Relaxed structures: Im-3m Na(100) on I41/amd YSi2(001)

8 cells of Na(100) on 9 of YSi2(001), with [011] along [010]; the film is strained by +0.2% and +0.2% in the plane and +0.2% along its normal. The learned potential PET-MAD placed the film on the substrate, for up to three pairs of terminations. DFT then relaxed up to 6 Å on each side of the interface, with the rest of the substrate held and the rest of the film rigid, and the same atoms of each slab alone.

The interface (Na48Si72Y36), relaxed in r2SCAN+rVV10:
156
Lattice="11.8582 0 0 0 11.8582 0 0 0 38.4" pbc="T T F"
Si 1.979 3.947 6.626
Si 5.932 3.947 6.626
Si 9.885 3.947 6.626
Si 1.979 7.899 6.626
Si 5.932 7.899 6.626
Si 9.885 7.899 6.626
Si 1.979 11.852 6.626
Si 5.932 11.852 6.626
Si 9.885 11.852 6.626
Y 0.004 1.974 7.722
Y 3.957 1.974 7.722
Y 7.91 1.974 7.722
Y 0.004 5.926 7.722
Y 3.957 5.926 7.722
Y 7.91 5.926 7.722
Y 0.004 9.879 7.722
Y 3.957 9.879 7.722
Y 7.91 9.879 7.722
Si 1.98 3.949 8.914
Si 5.932 3.949 8.914
Si 9.885 3.949 8.914
Si 1.98 7.902 8.914
Si 5.932 7.902 8.914
Si 9.885 7.902 8.914
Si 1.98 11.854 8.914
Si 5.932 11.854 8.914
Si 9.885 11.854 8.914
Si 1.98 1.973 10.163
Si 5.933 1.973 10.163
Si 9.885 1.973 10.163
Si 1.98 5.926 10.163
Si 5.933 5.926 10.163
Si 9.885 5.926 10.163
Si 1.98 9.879 10.163
Si 5.933 9.879 10.163
Si 9.885 9.879 10.163
Y 0 3.952 11.354
Y 3.953 3.952 11.354
Y 7.905 3.952 11.354
Y 0 7.904 11.354
Y 3.953 7.904 11.354
Y 7.905 7.904 11.354
Y 0 11.857 11.354
Y 3.953 11.857 11.354
Y 7.905 11.857 11.354
Si 1.976 1.976 12.472
Si 5.929 1.976 12.472
Si 9.882 1.976 12.472
Si 1.976 5.929 12.472
Si 5.929 5.929 12.472
Si 9.882 5.929 12.472
Si 1.976 9.882 12.472
Si 5.929 9.882 12.472
Si 9.882 9.882 12.472
Si 0 1.976 13.724
Si 3.953 1.976 13.724
Si 7.905 1.976 13.724
Si 0 5.929 13.724
Si 3.953 5.929 13.724
Si 7.905 5.929 13.724
Si 0 9.882 13.724
Si 3.953 9.882 13.724
Si 7.905 9.882 13.724
Y 1.971 3.984 14.845
Y 9.871 3.984 14.829
Y 2.025 7.906 14.804
Y 9.828 7.906 14.819
Y 1.97 11.827 14.847
Y 9.872 11.826 14.833
Y 5.942 3.963 14.856
Y 5.95 7.905 14.898
Y 5.942 11.849 14.854
Si 0.018 1.972 16.017
Si 3.925 1.982 16.015
Si 7.904 1.976 16
Si 4.01 5.899 16.024
Si 4.01 9.906 16.021
Si 7.887 5.99 16.069
Si 7.888 9.82 16.07
Si 11.838 6.477 16.309
Si 11.837 9.337 16.313
Si 11.839 4.1 17.12
Si 11.839 11.712 17.14
Si 7.887 3.975 17.197
Si 3.967 7.904 17.203
Si 7.887 11.835 17.197
Si 3.966 0.022 17.253
Si 3.967 3.933 17.27
Si 7.89 7.905 17.404
Y 5.925 1.976 18.144
Y 9.903 1.977 18.086
Y 1.925 1.977 18.207
Y 2.036 5.854 18.195
Y 2.039 9.956 18.195
Y 9.804 5.88 18.343
Y 5.928 5.891 18.422
Y 5.927 9.921 18.417
Y 9.803 9.93 18.351
Si 0.01 7.906 18.518
Si 11.815 3.938 19.439
Si 11.818 0.015 19.469
Si 7.923 0.2 19.473
Si 7.915 3.756 19.473
Si 3.836 7.903 19.515
Si 3.977 0.087 19.569
Si 3.969 3.871 19.594
Si 7.908 7.905 19.755
Si 1.599 7.904 20.273
Na 10.15 2.048 21.249
Na 5.83 1.938 21.285
Na 10.687 7.885 21.295
Na 1.886 5.184 21.406
Na 2.026 10.597 21.402
Na 2.052 1.961 21.677
Na 8.016 5.487 21.671
Na 5.557 7.915 21.732
Na 7.985 10.323 21.667
Na 4.87 4.751 23.133
Na 10.968 10.998 23.241
Na 1.984 7.897 23.339
Na 4.921 11.035 23.311
Na 10.908 4.88 23.5
Na 7.971 1.984 23.899
Na 8.151 7.909 23.993
Na 11.241 1.943 25.373
Na 4.668 2.006 25.387
Na 2.053 4.848 25.425
Na 2.01 10.972 25.413
Na 4.881 7.886 25.455
Na 7.813 4.934 25.595
Na 11.107 7.97 25.562
Na 7.919 10.89 25.593
Na 2.008 1.985 27.869
Na 7.937 1.985 27.869
Na 4.972 4.95 27.869
Na 10.901 4.95 27.869
Na 2.008 7.914 27.869
Na 7.937 7.914 27.869
Na 4.972 10.879 27.869
Na 10.901 10.879 27.869
Na 4.964 1.975 29.95
Na 10.893 1.975 29.95
Na 1.999 4.939 29.95
Na 7.928 4.939 29.95
Na 4.964 7.904 29.95
Na 10.893 7.904 29.95
Na 1.999 10.868 29.95
Na 7.928 10.868 29.95
Na 2.001 1.978 32.06
Na 7.929 1.978 32.06
Na 4.965 4.942 32.06
Na 10.894 4.942 32.06
Na 2.001 7.907 32.06
Na 7.929 7.907 32.06
Na 4.965 10.871 32.06
Na 10.894 10.871 32.06

The strained slab of Im-3m Na(100) alone (Na48), relaxed in r2SCAN+rVV10:
48
Lattice="11.8582 0 0 0 11.8582 0 0 0 24" pbc="T T F"
Na 4.94 1.992 6.513
Na 10.85 1.99 6.513
Na 7.895 4.948 6.508
Na 1.966 4.96 6.511
Na 4.921 7.918 6.505
Na 10.867 7.922 6.506
Na 1.963 10.88 6.511
Na 7.899 10.893 6.506
Na 1.964 1.99 8.688
Na 7.893 1.991 8.708
Na 4.93 4.959 8.695
Na 10.855 4.959 8.694
Na 1.963 7.919 8.704
Na 7.892 7.921 8.692
Na 4.931 10.881 8.692
Na 10.855 10.881 8.697
Na 4.923 1.989 10.847
Na 10.861 1.99 10.847
Na 1.962 4.95 10.847
Na 7.892 4.957 10.847
Na 4.928 7.919 10.847
Na 10.855 7.919 10.848
Na 1.964 10.887 10.847
Na 7.891 10.882 10.848
Na 1.962 1.991 13.055
Na 7.891 1.991 13.055
Na 4.927 4.955 13.055
Na 10.856 4.955 13.055
Na 1.962 7.92 13.055
Na 7.891 7.92 13.055
Na 4.927 10.884 13.055
Na 10.856 10.884 13.055
Na 4.918 1.98 15.136
Na 10.847 1.98 15.136
Na 1.954 4.945 15.136
Na 7.883 4.945 15.136
Na 4.918 7.909 15.136
Na 10.847 7.909 15.136
Na 1.954 10.874 15.136
Na 7.883 10.874 15.136
Na 1.955 1.983 17.246
Na 7.884 1.983 17.246
Na 4.92 4.948 17.246
Na 10.849 4.948 17.246
Na 1.955 7.912 17.246
Na 7.884 7.912 17.246
Na 4.92 10.877 17.246
Na 10.849 10.877 17.246
